Relaxed structures from a DFT study of the reaction O-Mo(NtBu)2(NMe2)* + H2O → O-Mo(NtBu)2(OH)* + HNMe2 (co-reactant's ligand exchange; following O-H* + Mo(NtBu)2(NMe2)2 → O-Mo(NtBu)2(NMe2)* + HNMe2; the grafted Mo is bonded to one O of the surface) on α-cristobalite SiO2(101) with 4.9 single silanols per nm²

They can include metastable forms and reference structures, such as a clean host or a free molecule. Learned potentials proposed many of the starting structures, and made any amorphous part.

A slab (C10H39MoN3O64Si32), relaxed in r2SCAN+rVV10 with the first 40 atoms held:
149
Lattice="12.8567 0 0 -2.0524 12.6918 0 0 0 25" pbc="T T F"
H 7.08 2.814 6
H 3.353 5.987 6
H -0.375 9.16 6
H 8.755 12.333 6
H 1.73 0.184 6.474
H 10.859 3.357 6.474
H 7.132 6.53 6.474
H 3.405 9.703 6.474
O 5.86 1.102 7.332
O 2.133 4.275 7.332
O 11.262 7.448 7.332
O 7.535 10.621 7.332
Si 6.589 2.542 7.355
Si 2.862 5.715 7.355
Si -0.866 8.888 7.355
Si 8.264 12.061 7.355
Si 2.254 0.295 7.843
O 9.267 0.518 7.774
Si 11.383 3.467 7.843
O 5.539 3.691 7.774
Si 7.656 6.64 7.843
O 1.812 6.864 7.774
Si 3.929 9.813 7.843
O 10.941 10.037 7.774
O 0 2.816 7.898
O 9.129 5.989 7.898
O 5.402 9.162 7.898
O 1.675 12.335 7.898
Si 5.232 0.017 8.345
O 2.383 1.84 8.29
Si 1.505 3.19 8.345
O 11.512 5.013 8.29
Si 10.634 6.363 8.345
O 7.785 8.186 8.29
Si 6.907 9.536 8.345
O 4.058 11.358 8.29
O 7.806 2.577 8.414
O 4.078 5.75 8.414
O 0.351 8.923 8.414
O 9.481 12.096 8.414
Si 10.775 11.237 8.848
Si 9.108 1.72 8.853
O 10.408 2.679 8.863
Si 5.378 4.891 8.855
O 6.681 5.847 8.864
Si 1.65 8.065 8.852
O 2.954 9.018 8.864
O -0.775 12.188 8.866
O 5.242 0.66 9.831
O 1.523 3.839 9.817
O 10.671 7.001 9.824
O 6.935 10.166 9.828
O 10.523 10.659 10.334
O 8.949 1.151 10.358
O 5.19 4.321 10.357
O 1.456 7.491 10.351
O 0.127 2.124 11.237
O 9.219 5.317 11.218
O 1.772 11.647 11.192
Si 4.604 0.376 11.289
Si 0.878 3.56 11.261
Si 10.001 6.734 11.26
O 5.505 8.485 11.251
Si 6.282 9.908 11.276
O -0.165 4.744 11.615
O 8.975 7.93 11.603
O 5.261 11.106 11.619
O 3.588 1.566 11.697
Si 11.062 10.825 11.849
Si 9.426 1.356 11.893
Si 5.672 4.512 11.892
Si 1.933 7.686 11.887
O -0.327 10.174 11.966
O 7.15 3.909 12.124
O 3.407 7.075 12.119
O 10.9 0.753 12.158
O 9.535 2.921 12.283
O 5.783 6.074 12.29
O 2.044 9.244 12.295
Si 1.191 10.62 12.309
O -1.653 12.38 12.262
O 5.777 0.36 12.402
Si 12.46 1.089 12.379
O 2.052 3.605 12.363
Si 8.693 4.293 12.366
O 11.154 6.743 12.396
Si 4.95 7.454 12.377
O 7.452 9.922 12.394
Si -0.38 5.881 12.748
O 8.367 0.576 12.828
Si 3.349 2.736 12.798
O 4.641 3.715 12.85
O 0.89 6.879 12.829
Si 8.764 9.052 12.753
O 10.044 10.04 12.838
Si 5.072 12.235 12.77
O 1.307 11.36 13.719
O -0.129 1.764 13.841
O 8.907 5.008 13.821
O 5.116 8.144 13.847
H 0.801 1.783 14.121
O 2.919 2.161 14.245
H 9.81 4.965 14.164
O -0.716 5.176 14.18
H 8.694 7.394 14.248
H 6.021 8.242 14.169
O 8.45 8.325 14.176
O 4.968 11.549 14.236
H -0.341 4.301 14.332
H 4.558 10.678 14.281
H 3.481 1.562 14.806
H 6.666 1.285 15.109
H 2.791 8.048 15.089
H 5.556 2.666 15.195
Mo 1.353 11.643 15.617
H 10.601 10.866 15.74
C 6.146 1.962 15.785
H 1.166 7.84 15.768
H -0.836 9.822 15.832
N 4.231 0.475 16.005
C 2.228 7.893 16.01
N -0.472 11.86 16.231
H 0.012 0.558 16.292
H 6.894 2.531 16.342
C -1.326 10.684 16.29
H 2.534 6.937 16.441
H 4.567 9.292 16.385
N 2.066 10.262 16.391
H 1.61 1.204 16.721
C 0.953 0.341 16.81
C 5.263 1.172 16.756
H 4.562 12.184 16.871
C 2.505 9.032 16.999
H 3.917 2.834 17.135
C 4.004 9.112 17.302
H -1.581 10.431 17.327
C 6.112 0.182 17.55
C 4.538 2.138 17.703
H 4.347 8.17 17.735
H 0.724 0.175 17.871
H 4.214 9.918 18.005
H 6.866 0.717 18.131
H 0.645 8.76 18.079
H 3.433 12.297 18.234
H 5.267 2.714 18.277
C 1.713 8.823 18.293
H 3.901 1.586 18.397
H 2.026 7.897 18.78
H 1.881 9.654 18.98

A slab (C10H39MoN3O64Si32), relaxed in r2SCAN+rVV10 with the first 40 atoms held:
149
Lattice="12.8567 0 0 -2.0524 12.6918 0 0 0 25" pbc="T T F"
H 7.08 2.814 6
H 3.353 5.987 6
H -0.375 9.16 6
H 8.755 12.333 6
H 1.73 0.184 6.474
H 10.859 3.357 6.474
H 7.132 6.53 6.474
H 3.405 9.703 6.474
O 5.86 1.102 7.332
O 2.133 4.275 7.332
O 11.262 7.448 7.332
O 7.535 10.621 7.332
Si 6.589 2.542 7.355
Si 2.862 5.715 7.355
Si -0.866 8.888 7.355
Si 8.264 12.061 7.355
Si 2.254 0.295 7.843
O 9.267 0.518 7.774
Si 11.383 3.467 7.843
O 5.539 3.691 7.774
Si 7.656 6.64 7.843
O 1.812 6.864 7.774
Si 3.929 9.813 7.843
O 10.941 10.037 7.774
O 0 2.816 7.898
O 9.129 5.989 7.898
O 5.402 9.162 7.898
O 1.675 12.335 7.898
Si 5.232 0.017 8.345
O 2.383 1.84 8.29
Si 1.505 3.19 8.345
O 11.512 5.013 8.29
Si 10.634 6.363 8.345
O 7.785 8.186 8.29
Si 6.907 9.536 8.345
O 4.058 11.358 8.29
O 7.806 2.577 8.414
O 4.078 5.75 8.414
O 0.351 8.923 8.414
O 9.481 12.096 8.414
Si 10.775 11.238 8.847
Si 9.108 1.72 8.853
O 10.408 2.678 8.863
Si 5.377 4.89 8.852
O 6.68 5.846 8.864
Si 1.651 8.065 8.855
O 2.954 9.02 8.864
O -0.775 12.189 8.866
O 5.249 0.656 9.832
O 1.521 3.837 9.818
O 10.674 7.005 9.823
O 6.918 10.175 9.827
O 5.187 4.298 10.345
O 10.527 10.659 10.333
O 8.949 1.149 10.356
O 1.465 7.497 10.358
O 0.134 2.121 11.246
O 9.23 5.31 11.207
O 5.498 8.492 11.249
O 1.77 11.646 11.193
Si 4.603 0.373 11.285
Si 0.88 3.56 11.265
Si 10.003 6.732 11.257
Si 6.271 9.916 11.28
O -0.162 4.743 11.623
O 8.967 7.919 11.599
O 3.583 1.566 11.678
O 5.254 11.11 11.65
Si 11.062 10.821 11.848
Si 9.429 1.354 11.891
Si 5.679 4.499 11.876
Si 1.939 7.69 11.897
O -0.327 10.173 11.975
O 7.159 3.899 12.105
O 3.413 7.079 12.136
O 10.902 0.747 12.153
O 5.789 6.064 12.246
O 9.546 2.919 12.279
O 2.042 9.248 12.309
Si 1.19 10.623 12.315
O -1.657 12.374 12.271
O 5.764 0.365 12.412
Si 12.459 1.086 12.385
O 2.062 3.611 12.361
Si 8.7 4.288 12.354
O 11.156 6.747 12.393
Si 4.964 7.445 12.372
O 7.453 9.927 12.384
Si 8.756 9.046 12.743
O 8.369 0.581 12.828
Si 3.357 2.735 12.781
O 4.655 3.702 12.843
Si -0.379 5.885 12.752
O 0.891 6.881 12.833
O 10.044 10.023 12.827
Si 5.066 12.25 12.791
O 1.319 11.388 13.717
O -0.138 1.763 13.847
O 8.904 5.007 13.809
O 5.17 8.095 13.847
H 0.79 1.778 14.131
H 6.081 8.239 14.133
O 2.924 2.148 14.225
H 9.805 4.966 14.158
O -0.722 5.181 14.183
H 8.682 7.394 14.244
O 8.426 8.321 14.166
H -0.354 4.304 14.335
O 4.969 11.621 14.28
H 4.329 10.924 14.469
H 3.437 1.509 14.767
H 10.244 11.35 14.994
H 3.056 7.918 15.078
H 11.342 9.055 15.121
Mo 1.322 11.437 15.64
H 1.46 7.816 15.847
H 5.93 0.226 15.95
C 2.535 7.852 16.032
C 10.192 11.371 16.082
C 11.263 9.098 16.209
H 4.928 9.201 16.198
N 2.487 10.261 16.219
N -0.276 11.126 16.235
N 3.873 0.535 16.329
H 5.482 1.89 16.35
H 9.231 10.954 16.389
H 10.246 12.41 16.412
H 2.838 6.925 16.524
H 10.306 8.659 16.5
C 5.282 0.836 16.577
H -0.787 8.507 16.645
C -1.519 10.551 16.689
H 1.958 1.15 16.945
C 2.887 9.057 16.913
H 3.204 2.411 17.005
C 4.4 9.125 17.148
C 3.003 1.347 17.175
H 5.539 0.659 17.63
H 4.742 8.224 17.662
H 4.65 9.994 17.758
H 1.072 8.908 18.079
H 3.181 1.133 18.236
C 2.148 8.97 18.249
C -1.573 10.623 18.218
H 10.338 10.211 18.575
H -1.499 11.659 18.552
H -0.755 10.057 18.663
H 2.465 8.082 18.8
H 2.352 9.852 18.859

A slab (C10H39MoN3O64Si32), relaxed in r2SCAN+rVV10 with the first 40 atoms held:
149
Lattice="12.8567 0 0 -2.0524 12.6918 0 0 0 25" pbc="T T F"
H 7.08 2.814 6
H 3.353 5.987 6
H -0.375 9.16 6
H 8.755 12.333 6
H 1.73 0.184 6.474
H 10.859 3.357 6.474
H 7.132 6.53 6.474
H 3.405 9.703 6.474
O 5.86 1.102 7.332
O 2.133 4.275 7.332
O 11.262 7.448 7.332
O 7.535 10.621 7.332
Si 6.589 2.542 7.355
Si 2.862 5.715 7.355
Si -0.866 8.888 7.355
Si 8.264 12.061 7.355
Si 2.254 0.295 7.843
O 9.267 0.518 7.774
Si 11.383 3.467 7.843
O 5.539 3.691 7.774
Si 7.656 6.64 7.843
O 1.812 6.864 7.774
Si 3.929 9.813 7.843
O 10.941 10.037 7.774
O 0 2.816 7.898
O 9.129 5.989 7.898
O 5.402 9.162 7.898
O 1.675 12.335 7.898
Si 5.232 0.017 8.345
O 2.383 1.84 8.29
Si 1.505 3.19 8.345
O 11.512 5.013 8.29
Si 10.634 6.363 8.345
O 7.785 8.186 8.29
Si 6.907 9.536 8.345
O 4.058 11.358 8.29
O 7.806 2.577 8.414
O 4.078 5.75 8.414
O 0.351 8.923 8.414
O 9.481 12.096 8.414
Si 10.775 11.237 8.848
Si 9.108 1.72 8.853
O 10.408 2.678 8.863
Si 5.378 4.892 8.854
O 6.681 5.847 8.864
Si 1.65 8.066 8.856
O 2.955 9.018 8.864
O -0.775 12.188 8.866
O 5.258 0.647 9.833
O 1.525 3.828 9.824
O 10.667 7.003 9.823
O 6.932 10.168 9.826
O 10.519 10.662 10.333
O 8.941 1.153 10.357
O 5.187 4.326 10.358
O 1.456 7.506 10.361
O 0.101 2.128 11.238
O 9.209 5.318 11.211
O 5.478 8.497 11.241
O 1.758 11.649 11.203
Si 4.601 0.37 11.282
Si 0.867 3.556 11.266
Si 9.989 6.737 11.255
Si 6.264 9.917 11.266
O 3.587 1.579 11.64
O -0.162 4.753 11.615
O 8.955 7.927 11.593
O 5.25 11.123 11.603
Si 9.406 1.361 11.896
Si 5.66 4.521 11.895
Si 1.915 7.708 11.903
Si 11.045 10.828 11.853
O -0.344 10.184 11.976
O 7.138 3.926 12.135
O 3.39 7.099 12.146
O 10.877 0.754 12.164
O 9.52 2.926 12.282
O 5.758 6.085 12.294
O 2.019 9.262 12.324
Si 1.167 10.642 12.337
O -1.677 12.384 12.266
O 5.756 0.371 12.415
Si 12.437 1.092 12.381
O 2.035 3.582 12.382
Si 8.685 4.302 12.366
O 11.141 6.745 12.392
Si 4.937 7.471 12.38
O 7.426 9.922 12.392
Si -0.391 5.887 12.749
Si 8.739 9.05 12.742
O 8.34 0.59 12.828
Si 3.35 2.719 12.764
O 4.627 3.713 12.844
O 0.873 6.89 12.839
O 10.019 10.033 12.824
Si 5.053 12.239 12.768
O 1.287 11.401 13.736
O -0.154 1.775 13.841
O 8.907 5.021 13.817
O 5.145 8.174 13.842
H 0.768 1.749 14.142
O 2.956 2.069 14.199
H 9.811 4.978 14.159
O -0.732 5.171 14.175
H 8.688 7.398 14.248
H 6.06 8.213 14.153
O 8.408 8.317 14.161
H 4.787 10.558 14.197
O 4.931 11.511 14.212
H -0.38 4.284 14.312
H 3.488 1.368 14.61
H 10.247 12.286 15.319
H 5.434 2.329 15.374
H 10.075 10.526 15.404
Mo 1.289 11.359 15.673
H 6.578 1.093 15.926
C 10.124 11.439 15.996
H 2.083 7.733 16.057
H 4.172 8.999 16.16
N -0.348 11.155 16.25
N 4.167 0.095 16.281
C 5.846 1.833 16.255
N 2.244 9.806 16.333
H 0.547 8.566 16.354
H 4.118 10.746 16.468
H 9.181 11.56 16.533
H 3.205 2.623 16.61
C 1.599 8.535 16.627
C 3.649 9.795 16.704
H 6.354 2.589 16.858
C -1.568 11.37 16.987
H 0.746 0.823 17.13
C 4.742 1.157 17.079
H 11.034 9.247 17.351
C 3.677 2.179 17.487
H 1.687 8.292 17.695
H 3.759 9.597 17.779
C -1.475 12.665 17.794
C 11.106 10.171 17.927
H 2.907 1.704 18.095
H 4.138 2.977 18.072
H 4.088 12.511 18.065
H 12.507 0.143 18.347
C 5.35 0.52 18.335
H 10.19 10.288 18.509
H -0.648 12.611 18.504
H -0.905 10.091 18.613
H 2.53 12.673 18.894
H 5.776 1.293 18.978

A slab (C10H39MoN3O64Si32), relaxed in r2SCAN+rVV10 with the first 40 atoms held:
149
Lattice="12.8567 0 0 -2.0524 12.6918 0 0 0 25" pbc="T T F"
H 7.08 2.814 6
H 3.353 5.987 6
H -0.375 9.16 6
H 8.755 12.333 6
H 1.73 0.184 6.474
H 10.859 3.357 6.474
H 7.132 6.53 6.474
H 3.405 9.703 6.474
O 5.86 1.102 7.332
O 2.133 4.275 7.332
O 11.262 7.448 7.332
O 7.535 10.621 7.332
Si 6.589 2.542 7.355
Si 2.862 5.715 7.355
Si -0.866 8.888 7.355
Si 8.264 12.061 7.355
Si 2.254 0.294 7.843
O 9.266 0.518 7.774
Si 11.383 3.467 7.843
O 5.539 3.691 7.774
Si 7.656 6.64 7.843
O 1.812 6.864 7.774
Si 3.929 9.813 7.843
O 10.942 10.037 7.774
O 0 2.816 7.898
O 9.129 5.989 7.898
O 5.402 9.162 7.898
O 1.675 12.335 7.898
Si 5.232 0.017 8.345
O 2.383 1.84 8.29
Si 1.505 3.19 8.345
O 11.512 5.013 8.29
Si 10.634 6.363 8.345
O 7.785 8.186 8.29
Si 6.907 9.536 8.345
O 4.058 11.358 8.29
O 7.806 2.577 8.414
O 4.078 5.75 8.414
O 0.351 8.923 8.414
O 9.48 12.096 8.414
Si 10.775 11.238 8.847
Si 9.108 1.72 8.853
O 10.408 2.678 8.863
Si 5.377 4.89 8.853
O 6.679 5.846 8.865
Si 1.651 8.065 8.855
O 2.954 9.019 8.864
O -0.775 12.189 8.866
O 5.249 0.657 9.831
O 1.52 3.839 9.817
O 10.674 7.006 9.822
O 6.918 10.174 9.827
O 5.187 4.3 10.347
O 10.527 10.66 10.333
O 8.95 1.15 10.357
O 1.465 7.497 10.358
O 0.136 2.122 11.246
O 9.229 5.311 11.207
O 1.771 11.646 11.191
Si 4.603 0.375 11.285
Si 0.88 3.562 11.265
Si 10.003 6.733 11.256
O 5.498 8.493 11.251
Si 6.271 9.917 11.28
O -0.163 4.743 11.624
O 8.966 7.92 11.598
O 5.255 11.112 11.65
O 3.583 1.567 11.68
Si 11.062 10.822 11.849
Si 9.43 1.356 11.892
Si 5.679 4.499 11.877
Si 1.939 7.69 11.896
O -0.326 10.175 11.973
O 7.159 3.9 12.106
O 3.412 7.08 12.137
O 10.903 0.75 12.155
O 5.788 6.065 12.248
O 9.545 2.921 12.28
O 2.042 9.249 12.307
Si 1.19 10.624 12.312
O -1.658 12.375 12.272
O 5.765 0.367 12.411
Si 12.461 1.088 12.386
O 2.064 3.614 12.358
Si 8.7 4.29 12.355
O 11.155 6.748 12.393
Si 4.963 7.446 12.374
O 7.454 9.929 12.385
Si 8.756 9.046 12.743
O 8.37 0.583 12.829
Si 3.357 2.736 12.782
O 4.656 3.701 12.845
Si -0.38 5.886 12.752
O 0.891 6.882 12.833
O 10.045 10.022 12.826
Si 5.067 12.252 12.791
O 1.32 11.388 13.715
O -0.134 1.765 13.848
O 8.904 5.011 13.809
O 5.168 8.096 13.85
H 0.795 1.784 14.128
H 6.08 8.24 14.136
O 2.917 2.15 14.224
H 9.806 4.971 14.157
O -0.722 5.184 14.185
H 8.681 7.393 14.243
O 8.426 8.32 14.165
H -0.355 4.307 14.337
O 4.968 11.621 14.279
H 4.331 10.921 14.462
H 3.424 1.511 14.774
H 10.216 11.33 14.99
H 3.049 7.928 15.081
H 11.33 9.044 15.135
Mo 1.308 11.437 15.637
H 5.91 0.241 15.924
H 1.454 7.813 15.851
C 2.529 7.856 16.035
C 10.173 11.367 16.078
C 11.249 9.098 16.222
H 4.914 9.217 16.207
N 2.466 10.264 16.23
N -0.293 11.127 16.225
N 3.855 0.54 16.32
H 5.461 1.898 16.349
H 9.214 10.955 16.399
H 10.23 12.411 16.391
H 2.838 6.929 16.524
H 10.292 8.661 16.515
C 5.265 0.84 16.564
H -0.801 8.512 16.665
C -1.535 10.556 16.688
H 1.942 1.156 16.942
C 2.873 9.059 16.92
H 3.195 2.409 17.026
C 2.987 1.344 17.179
C 4.385 9.136 17.157
H 5.531 0.65 17.611
H 4.732 8.235 17.669
H 4.631 10.005 17.77
H 1.058 8.901 18.084
H 3.161 1.111 18.236
C -1.583 10.642 18.216
C 2.133 8.965 18.256
H -1.512 11.682 18.539
H 10.332 10.229 18.582
H -0.759 10.085 18.662
H 2.451 8.074 18.802
H 2.335 9.844 18.87

A slab (C10H41MoN3O65Si32), relaxed in r2SCAN+rVV10 with the first 40 atoms held:
152
Lattice="12.8567 0 0 -2.0524 12.6918 0 0 0 27.5" pbc="T T F"
H 7.08 2.814 6
H 3.353 5.987 6
H -0.375 9.16 6
H 8.755 12.333 6
H 1.73 0.184 6.474
H 10.859 3.357 6.474
H 7.132 6.53 6.474
H 3.405 9.703 6.474
O 5.86 1.102 7.332
O 2.133 4.275 7.332
O 11.262 7.448 7.332
O 7.535 10.621 7.332
Si 6.589 2.542 7.355
Si 2.862 5.715 7.355
Si -0.866 8.888 7.355
Si 8.264 12.061 7.355
Si 2.254 0.295 7.843
O 9.267 0.518 7.773
Si 11.383 3.467 7.843
O 5.539 3.691 7.773
Si 7.656 6.64 7.843
O 1.812 6.864 7.773
Si 3.929 9.813 7.843
O 10.941 10.037 7.773
O 0 2.816 7.898
O 9.129 5.989 7.898
O 5.402 9.162 7.898
O 1.675 12.335 7.898
Si 5.232 0.017 8.345
O 2.383 1.84 8.29
Si 1.505 3.19 8.345
O 11.512 5.013 8.29
Si 10.634 6.363 8.345
O 7.785 8.186 8.29
Si 6.907 9.536 8.345
O 4.058 11.358 8.29
O 7.806 2.577 8.414
O 4.078 5.75 8.414
O 0.351 8.923 8.414
O 9.481 12.096 8.414
Si 9.101 1.72 8.848
Si 5.379 4.892 8.846
O 10.41 2.67 8.866
O 6.681 5.847 8.865
Si 1.65 8.064 8.854
O 2.954 9.017 8.865
Si 10.776 11.24 8.857
O -0.772 12.188 8.865
O 5.261 0.657 9.83
O 1.543 3.793 9.84
O 10.686 7.005 9.823
O 6.938 10.167 9.828
O 8.862 1.157 10.339
O 5.186 4.307 10.338
O 1.461 7.481 10.352
O 10.544 10.702 10.363
O 9.309 5.256 11.201
O 5.535 8.457 11.236
O 1.816 11.612 11.175
Si 4.641 0.343 11.288
O 0.208 2.063 11.324
Si 0.941 3.501 11.304
Si 10.047 6.695 11.264
Si 6.305 9.882 11.28
O 8.994 7.857 11.637
O 3.62 1.524 11.711
O -0.114 4.681 11.65
O 5.277 11.063 11.656
Si 9.426 1.306 11.847
O 10.893 0.653 11.928
Si 5.725 4.492 11.851
Si 1.962 7.659 11.882
Si 11.07 10.832 11.89
O 7.203 3.875 12.028
O -0.306 10.199 11.986
O 3.44 7.046 12.091
O 9.576 2.859 12.285
Si 8.739 4.236 12.329
O 5.834 6.05 12.256
O 2.057 9.215 12.299
Si 1.226 10.604 12.303
O 5.809 0.331 12.405
Si 12.383 1.056 12.409
O 2.121 3.561 12.409
O 11.214 6.704 12.385
Si 4.985 7.42 12.357
O 7.485 9.88 12.385
O -1.687 12.361 12.41
O 8.409 0.53 12.831
Si 3.442 2.705 12.803
O 4.723 3.69 12.826
Si -0.326 5.841 12.756
O 0.938 6.842 12.841
Si 8.786 9.003 12.763
O 10.074 9.977 12.844
Si 5.1 12.207 12.793
O 1.39 11.357 13.705
O 12.252 1.766 13.849
O 8.882 4.962 13.79
O 5.141 8.083 13.835
H 6.042 8.239 14.147
H -0.65 4.162 14.16
H 9.75 4.902 14.206
O -0.606 5.127 14.204
O 8.461 8.294 14.194
O 3.147 2.159 14.294
H 8.662 7.353 14.255
O 5.004 11.567 14.278
H 0.096 2.115 14.444
H 4.389 10.841 14.423
H 3.665 1.487 14.822
H 2.919 7.882 15.093
H 6.701 1.305 15.173
H 1.873 2.834 15.196
H 5.583 2.674 15.338
H 0.918 4.016 15.502
O 0.998 3.059 15.582
Mo 1.469 11.547 15.611
H -0.588 9.603 15.709
H 10.795 10.574 15.665
H 1.313 7.74 15.837
C 6.179 1.943 15.886
N 4.292 0.401 16.038
C 2.385 7.785 16.038
C -1.132 10.4 16.22
H 4.763 9.155 16.274
N 2.284 10.179 16.308
N -0.344 11.622 16.271
H 0.081 0.249 16.377
H 6.926 2.484 16.471
H 2.691 6.848 16.511
C 5.306 1.096 16.82
C 1.006 0.022 16.919
H 1.622 0.917 16.937
H 4.658 12.149 16.887
C 2.715 8.966 16.96
C 4.224 9.029 17.214
H -1.39 10.055 17.229
H 3.902 2.699 17.253
C 6.174 0.101 17.585
H 4.561 8.1 17.68
C 4.549 2.007 17.796
H 4.469 9.861 17.874
H -1.315 12.441 17.947
H 0.882 8.793 18.104
H 6.902 0.635 18.199
H 3.505 12.168 18.235
C 1.957 8.839 18.285
H 5.258 2.587 18.389
H 3.931 1.412 18.471
H 2.263 7.931 18.808
H 2.165 9.698 18.925

A slab (C10H41MoN3O65Si32), relaxed in r2SCAN+rVV10 with the first 40 atoms held:
152
Lattice="12.8567 0 0 -2.0524 12.6918 0 0 0 27.5" pbc="T T F"
H 7.08 2.814 6
H 3.353 5.987 6
H -0.375 9.16 6
H 8.755 12.333 6
H 1.73 0.184 6.474
H 10.859 3.357 6.474
H 7.132 6.53 6.474
H 3.405 9.703 6.474
O 5.86 1.102 7.332
O 2.133 4.275 7.332
O 11.262 7.448 7.332
O 7.535 10.621 7.332
Si 6.589 2.542 7.355
Si 2.862 5.715 7.355
Si -0.866 8.888 7.355
Si 8.264 12.061 7.355
Si 2.254 0.295 7.843
O 9.267 0.518 7.773
Si 11.383 3.467 7.843
O 5.539 3.691 7.773
Si 7.656 6.64 7.843
O 1.812 6.864 7.773
Si 3.929 9.813 7.843
O 10.941 10.037 7.773
O 0 2.816 7.898
O 9.129 5.989 7.898
O 5.402 9.162 7.898
O 1.675 12.335 7.898
Si 5.232 0.017 8.345
O 2.383 1.84 8.29
Si 1.505 3.19 8.345
O 11.512 5.013 8.29
Si 10.634 6.363 8.345
O 7.785 8.186 8.29
Si 6.907 9.536 8.345
O 4.058 11.358 8.29
O 7.806 2.577 8.414
O 4.078 5.75 8.414
O 0.351 8.923 8.414
O 9.481 12.096 8.414
Si 9.098 1.719 8.845
Si 5.38 4.894 8.848
O 10.408 2.667 8.866
O 6.681 5.85 8.864
Si 1.649 8.065 8.857
O 2.954 9.017 8.864
Si 10.778 11.241 8.858
O -0.771 12.188 8.863
O 5.247 0.62 9.847
O 1.563 3.799 9.839
O 10.67 6.999 9.825
O 6.956 10.176 9.819
O 8.819 1.149 10.326
O 5.204 4.322 10.348
O 1.453 7.495 10.358
O 10.561 10.712 10.37
O 0.127 2.072 11.192
O 9.252 5.277 11.213
O 5.477 8.48 11.174
Si 6.267 9.895 11.241
Si 4.624 0.351 11.312
Si 0.894 3.494 11.274
Si 10.017 6.704 11.265
O 1.77 11.635 11.282
O -0.141 4.692 11.602
O 8.979 7.887 11.622
O 5.242 11.091 11.574
O 3.628 1.565 11.694
Si 9.378 1.306 11.833
O 10.846 0.653 11.894
Si 5.695 4.534 11.875
Si 1.916 7.667 11.902
Si 11.035 10.871 11.912
O 7.163 3.918 12.126
O 3.408 7.083 12.121
O -0.351 10.24 12.094
Si 12.334 1.107 12.334
O 9.525 2.859 12.257
O 5.803 6.099 12.262
Si 4.954 7.468 12.332
O 1.994 9.215 12.343
O 5.791 0.349 12.436
O 2.031 3.498 12.433
Si 8.72 4.252 12.358
O 11.181 6.705 12.389
O 7.415 9.88 12.38
Si 1.189 10.619 12.411
O -1.736 12.41 12.41
Si -0.369 5.814 12.747
Si 8.735 9.026 12.746
O 8.376 0.52 12.826
Si 3.403 2.727 12.795
O 4.643 3.762 12.824
O 0.899 6.816 12.834
O 10 10.026 12.836
Si 5.077 12.186 12.76
O 12.317 1.949 13.708
O 8.953 4.951 13.817
O 5.174 8.204 13.778
O 1.396 11.325 13.837
H 9.861 4.912 14.149
H 6.087 8.214 14.101
H 4.804 10.465 14.141
H -0.522 4.113 14.169
O -0.703 5.066 14.155
O 8.386 8.308 14.171
O 4.954 11.418 14.184
O 3.2 2.111 14.295
H 8.696 7.401 14.281
H -0.05 1.601 14.515
H 3.847 1.482 14.641
H 2.946 7.66 14.935
H 11.286 9.049 14.97
H 9.967 11.228 15.147
H 1.729 1.614 15.285
O 0.912 1.26 15.682
H 1.385 7.252 15.668
H 1.077 0.299 15.774
Mo 1.257 11.189 15.762
C 2.443 7.42 15.871
H 3.967 12.149 16.044
C 11.312 8.986 16.059
H 4.625 9.07 16.202
N -0.449 11.146 16.194
C 9.985 11.113 16.231
H 2.873 6.496 16.265
N 2.064 9.762 16.326
H 10.452 8.401 16.392
H -0.629 8.475 16.358
H 9.107 10.534 16.525
N 4.084 0.072 16.643
H 5.903 1.128 16.6
C -1.595 10.389 16.673
H 9.917 12.1 16.692
C 5.538 0.108 16.772
C 2.632 8.557 16.879
C 4.123 8.806 17.133
H 3.758 1.976 17.469
H 4.591 7.904 17.533
H 2.372 0.88 17.569
C 3.454 0.934 17.633
H 4.257 9.619 17.848
H 3.794 12.498 17.782
H 0.871 8.011 18.026
C 1.926 8.226 18.197
C -1.531 10.314 18.2
H -0.617 9.811 18.518
H 3.772 0.651 18.645
H 10.467 9.76 18.586
H -1.544 11.316 18.632
H 2.386 7.347 18.652
H 2.005 9.062 18.894
